Relaxed surfaces of TlCd4CaO7F5H6 (Pm)

Miller indices refer to the conventional cell with roughly a = 7.4 Å, b = 3.5 Å, c = 10.8 Å, beta = 101.6°. A slab's termination, or an adsorbate's site, needn't be the most stable one. Unless it was free, the lattice is the bulk crystal's, which may come from another functional.

A (11-2) slab (4 Ca, 16 Cd, 20 F, 24 H, 28 O and 4 Tl atoms), relaxed in r2SCAN+rVV10 with the first 48 atoms held:
96
Lattice="8.1577 0 0 3.1432 11.9387 0 0 0 24.9187" pbc="T T F"
F 9.551 8.924 10.337
F 2.064 0.872 10.408
O 2.774 6.002 10.373
O 6.631 10.024 10.399
O 7.23 1.841 10.499
O 5.824 4.744 10.459
H 2.816 5.143 10.829
H 6.707 9.168 10.872
H 7.315 0.985 10.977
Cd 0.988 2.917 10.977
Cd 8.577 10.89 11
Tl 5.257 2.906 11.085
Ca 4.868 6.751 11.112
Cd 8.982 6.81 11.101
Cd 4.617 10.73 11.144
H 3.588 0.944 11.185
H 7.292 4.79 11.219
H 2.983 8.785 11.255
O 4.463 0.966 11.641
F 3.016 3.564 11.733
O 8.178 4.792 11.69
F 6.889 7.711 11.705
O 3.837 8.768 11.719
F 10.606 11.538 11.755
F 8.714 2.3 13.235
O 9.423 7.429 13.199
F 8.043 10.351 13.164
O 5.123 11.452 13.226
O 5.722 3.269 13.326
O 4.316 6.172 13.286
H 9.465 6.571 13.655
H 5.199 10.596 13.699
Cd 3.925 0.379 13.827
H 5.807 2.413 13.804
Cd 7.637 4.345 13.804
Tl 3.749 4.334 13.911
Ca 3.36 8.179 13.938
Cd 7.474 8.238 13.927
Cd 8.123 0.218 13.971
H 2.08 2.372 14.012
H 5.784 6.217 14.046
H 9.633 10.213 14.082
O 2.955 2.394 14.468
O 6.669 6.22 14.517
F 5.381 9.139 14.531
O 10.487 10.196 14.546
F 5.955 1.027 14.582
F 1.507 4.991 14.56
O 0.633 0.475 7.533
O 4.249 4.707 7.46
O 8.152 8.736 7.502
H 4.253 3.753 7.608
O 7.316 3.33 7.735
F 2.873 7.515 7.712
H 8.225 7.802 7.758
F 6.693 11.462 7.82
H 3.851 11.538 7.954
Cd 2.469 1.417 8.232
Tl 6.878 1.445 8.201
Cd 10.086 9.396 8.202
Ca 6.307 5.243 8.277
Cd 2.39 5.397 8.276
Cd 6.217 9.328 8.318
H 8.255 11.481 8.346
H 8.802 3.361 8.368
H 4.494 7.408 8.417
O 9.17 11.474 8.741
O 1.554 3.355 8.82
F 8.384 6.205 8.835
O 5.38 7.37 8.832
F 4.482 2.116 8.918
F 3.951 10.114 8.917
O 0.447 0.984 16.144
O 7.914 8.896 16.105
F 6.471 11.764 16.059
F 7.116 3.697 16.218
O 4.21 4.745 16.199
O 2.723 7.612 16.237
H 7.953 8.017 16.534
H 0.562 0.098 16.564
Cd 2.382 1.901 16.585
H 4.308 3.871 16.642
Cd 6.083 5.89 16.614
Cd 6.496 1.627 16.725
Tl 2.108 5.773 16.711
Cd 5.899 9.624 16.675
Ca 10.027 9.717 16.727
H 8.727 3.848 17.057
F 3.936 10.502 17.134
F 4.413 2.348 17.231
H 4.322 7.684 17.159
O 1.513 3.864 17.323
F 8.114 6.403 17.282
H 8.141 11.68 17.295
O 5.253 7.698 17.466
O 9.091 11.643 17.473

A (20-1) slab (3 Ca, 12 Cd, 15 F, 18 H, 21 O and 3 Tl atoms), relaxed in r2SCAN+rVV10 with the first 26 atoms held:
72
Lattice="3.5076 0 0 0 21.5153 0 0 0 25.647" pbc="T T F"
H 1.754 4.242 10.824
H 0 0.979 11.245
H 0 8.295 11.194
F 1.754 13.212 11.219
F 1.754 20.396 11.158
F 1.754 5.875 11.253
H 0 15.456 11.284
O 0 1.032 12.23
O 0 8.369 12.194
O 0 15.549 12.251
Cd 1.754 9.676 12.613
Cd 1.754 2.494 12.673
Cd 0 6.199 12.795
Cd 0 13.44 12.833
Ca 1.754 17.019 12.764
Tl 0 20.463 12.83
F 0 3.903 13.114
F 0 11.182 13.181
O 0 18.472 13.19
O 1.754 6.409 14.16
H 1.754 7.365 14.339
O 1.754 13.54 14.255
O 1.754 20.959 14.261
H 1.754 0.401 14.489
H 1.754 14.497 14.472
F 1.754 9.135 14.806
H 0 19.674 7.35
H 0 5.089 7.494
H 0 12.346 7.558
F 1.754 10.281 7.682
F 1.754 16.255 8.015
F 1.754 1.906 8.066
O 0 19.765 8.31
O 0 5.213 8.449
O 0 12.532 8.506
Cd 1.754 21.096 8.968
Cd 0 2.978 9.142
Tl 0 10.229 9.134
Cd 1.754 13.955 9.054
Cd 0 17.341 9.089
Ca 1.754 6.73 9.2
O 0 8.152 9.438
F 0 0.723 9.715
F 0 15.087 9.676
O 1.754 17.749 10.398
O 1.754 3.299 10.564
O 1.754 10.707 10.562
H 1.754 18.691 10.646
H 1.754 11.67 10.798
F 1.754 1.986 14.842
H 0 11.185 14.765
F 1.754 16.15 14.883
H 0 18.496 14.933
H 0 4.252 15.023
O 0 11.269 15.745
O 0 18.569 15.925
O 0 4.387 15.983
Cd 1.754 12.594 16.324
Cd 1.754 19.915 16.253
Ca 1.754 5.869 16.411
Cd 0 16.342 16.522
Cd 0 2.189 16.556
Tl 0 9.294 16.571
F 0 21.284 16.808
O 0 7.306 16.867
F 0 13.873 16.93
O 1.754 10.386 17.704
O 1.754 2.284 17.828
O 1.754 16.442 17.785
H 1.754 15.739 18.439
H 1.754 1.556 18.455
H 1.754 10.232 18.656

A (001) slab (1 Ca, 4 Cd, 5 F, 6 H, 7 O and 1 Tl atoms), relaxed in r2SCAN+rVV10 with the first 10 atoms held:
24
Lattice="3.5076 0 0 0 7.3652 0 0 0 25.1623" pbc="T T F"
H 0 5.645 10.685
H 1.754 1.573 10.815
F 0 3.957 10.971
O 1.754 1.478 11.795
Tl 0 0.128 12.481
Cd 1.754 3.6 12.54
F 1.754 5.846 12.776
O 0 3.363 13.892
H 0 2.382 14.102
O 0 0.756 14.404
H 1.754 4.749 7.323
F 0 7.115 7.683
O 1.754 4.536 8.264
Cd 0 3.288 8.886
Cd 1.754 6.843 8.963
F 1.754 1.866 9.086
O 0 6.6 10.451
H 1.754 5.666 14.602
O 1.754 5.588 15.568
Cd 0 4.294 15.965
Ca 1.754 0.56 16.099
F 1.754 2.898 16.449
O 0 0.147 17.404
H 0 0.261 18.355

A (10-1) slab (2 Ca, 8 Cd, 10 F, 12 H, 14 O and 2 Tl atoms), relaxed in r2SCAN+rVV10 with the first 22 atoms held:
48
Lattice="3.5076 0 0 0 11.8368 0 0 0 29.6737" pbc="T T F"
F 1.754 9.001 11.895
Ca 1.754 5.294 12.383
H 0 10.971 12.625
O 1.754 1.524 12.729
H 1.754 2.368 13.23
O 0 6.544 13.236
Tl 0 8.549 13.507
O 0 10.717 13.578
F 1.754 3.789 14.141
Cd 1.754 0.135 14.451
H 0 6.109 14.831
O 1.754 8.58 15.021
F 0 1.339 15.305
H 1.754 9.42 15.533
Cd 0 3.622 15.708
O 0 5.871 15.805
F 1.754 10.779 16.371
Cd 1.754 6.985 16.607
H 0 1.057 17.124
O 1.754 3.4 17.071
H 1.754 4.255 17.536
F 0 8.243 17.611
F 1.754 7.292 7.778
H 0 9.657 8.077
O 0 9.587 9.039
Cd 0 7.237 9.09
F 1.754 1.057 9.896
Cd 1.754 10.581 10.015
H 0 4.284 10.426
O 1.754 6.705 10.459
H 1.754 7.511 11.012
F 0 11.296 11.181
Cd 0 1.761 11.269
O 0 3.993 11.345
Cd 0 10.489 18.042
O 0 0.863 18.084
F 1.754 5.679 18.461
Ca 1.754 2.186 18.963
H 0 7.64 19.061
O 1.754 10.075 19.435
O 0 3.286 19.911
O 0 7.379 20.01
H 1.754 10.769 20.106
Tl 0 5.274 20.182
Cd 1.754 8.33 21.132
O 1.754 5.91 21.618
F 0 9.18 22.106
H 1.754 5.484 22.482

A (010) slab (6 Ca, 24 Cd, 30 F, 36 H, 42 O and 6 Tl atoms), relaxed in r2SCAN+rVV10 with the first 72 atoms held:
144
Lattice="11.8368 0 0 5.4256 13.2619 0 0 0 25.5427" pbc="T T F"
O 2.087 0.169 11.018
H 9.497 0.78 11.018
O 4.578 1.963 11.018
Cd 6.764 2.06 11.018
F 9.02 2.424 11.018
H 4.369 2.911 11.018
O 11.391 4.23 11.018
Cd 1.803 4.327 11.018
F 4.086 4.731 11.018
H 11.154 5.204 11.018
O 6.546 6.457 11.018
Tl 8.713 6.528 11.018
O 10.718 6.8 11.018
H 6.292 7.411 11.018
O 13.209 8.594 11.018
Cd 3.558 8.691 11.018
F 5.814 9.055 11.018
H 13 9.542 11.018
O 8.185 10.861 11.018
Cd 10.435 10.958 11.018
F 12.717 11.362 11.018
H 7.948 11.835 11.018
O 15.177 13.088 11.018
Tl 5.508 13.159 11.018
H 6.263 0.174 12.771
O 7.107 0.676 12.771
Ca 3.338 1.022 12.771
F 11.467 1.509 12.771
H 1.17 2.499 12.771
O 2.025 2.964 12.771
Cd 10.277 3.428 12.771
F 6.484 3.665 12.771
H 7.842 4.503 12.771
O 8.683 5.014 12.771
Cd 5.291 5.585 12.771
F 13.474 5.894 12.771
H 3.058 6.805 12.771
O 3.901 7.307 12.771
Ca 11.969 7.653 12.771
F 8.262 8.14 12.771
H 9.802 9.13 12.771
O 10.656 9.595 12.771
Cd 7.071 10.059 12.771
F 15.115 10.296 12.771
H 4.636 11.134 12.771
O 5.477 11.645 12.771
Cd 13.922 12.216 12.771
F 10.268 12.525 12.771
O 2.087 0.169 14.525
H 9.497 0.78 14.525
O 4.578 1.963 14.525
Cd 6.764 2.06 14.525
F 9.02 2.424 14.525
H 4.369 2.911 14.525
O 11.391 4.23 14.525
Cd 1.803 4.327 14.525
F 4.086 4.731 14.525
H 11.154 5.204 14.525
O 6.546 6.457 14.525
Tl 8.713 6.528 14.525
O 10.718 6.8 14.525
H 6.292 7.411 14.525
O 13.209 8.594 14.525
Cd 3.558 8.691 14.525
F 5.814 9.055 14.525
H 13 9.542 14.525
O 8.185 10.861 14.525
Cd 10.435 10.958 14.525
F 12.717 11.362 14.525
H 7.948 11.835 14.525
O 15.177 13.088 14.525
Tl 5.508 13.159 14.525
H 4.408 1.162 6.508
O 4.876 0.941 7.321
O 1.919 0.286 7.422
H 7.901 11.888 7.364
H 9.467 0.818 7.496
O 8.31 11 7.51
O 15.214 13.149 7.495
Tl 11.829 0.051 7.574
F 12.438 11.617 7.608
Cd 6.709 1.906 7.698
F 8.794 2.392 7.658
Cd 10.352 11.441 7.768
H 2.081 3.768 8.51
F 6.318 3.838 8.864
H 8.014 4.764 8.914
O 10.652 9.625 9.147
Ca 3.209 1.137 9.188
O 2.523 3.276 9.206
O 8.87 5.11 9.205
H 3.039 6.809 9.185
O 3.912 7.244 9.247
H 9.776 9.186 9.17
Cd 7.183 10.13 9.223
O 5.52 11.613 9.19
Cd 13.941 12.148 9.182
F 11.409 1.634 9.273
F 13.282 6.017 9.345
H 4.678 11.097 9.287
O 7.131 0.617 9.409
Cd 10.149 3.404 9.351
Cd 5.189 5.604 9.362
Ca 11.925 7.702 9.416
F 8.271 8.245 9.418
H 6.286 0.122 9.502
F 15.135 10.382 9.526
F 10.205 12.71 9.646
F 13.41 6.079 15.897
F 6.504 3.751 16.016
H 3.081 6.753 16.041
Ca 3.293 1.071 16.127
F 11.477 1.614 16.124
O 3.925 7.248 16.133
Cd 6.943 10.035 16.192
Cd 13.82 12.235 16.181
F 10.076 12.647 16.198
O 7.118 0.614 16.296
Cd 10.389 3.499 16.32
H 7.884 4.467 16.256
F 8.204 8.265 16.269
O 11.154 9.907 16.337
O 5.665 11.741 16.338
H 6.244 0.178 16.358
H 1.145 2.556 16.373
O 2.02 2.994 16.396
O 8.726 4.982 16.353
Cd 5.31 5.517 16.36
Ca 11.841 7.768 16.354
H 4.808 11.395 16.629
F 14.949 10.469 16.679
H 10.712 10.399 17.033
Cd 13.557 4.81 17.775
Cd 3.503 8.536 17.845
F 3.806 4.986 17.935
F 5.588 9.023 17.885
O 11.515 4.369 18.032
O 6.582 6.518 18.047
Tl 8.623 6.682 17.969
H 6.261 7.449 18.047
O 10.55 6.916 18.121
H 11.106 5.257 18.179
O 13.507 7.572 18.222
H 13.039 7.793 19.034
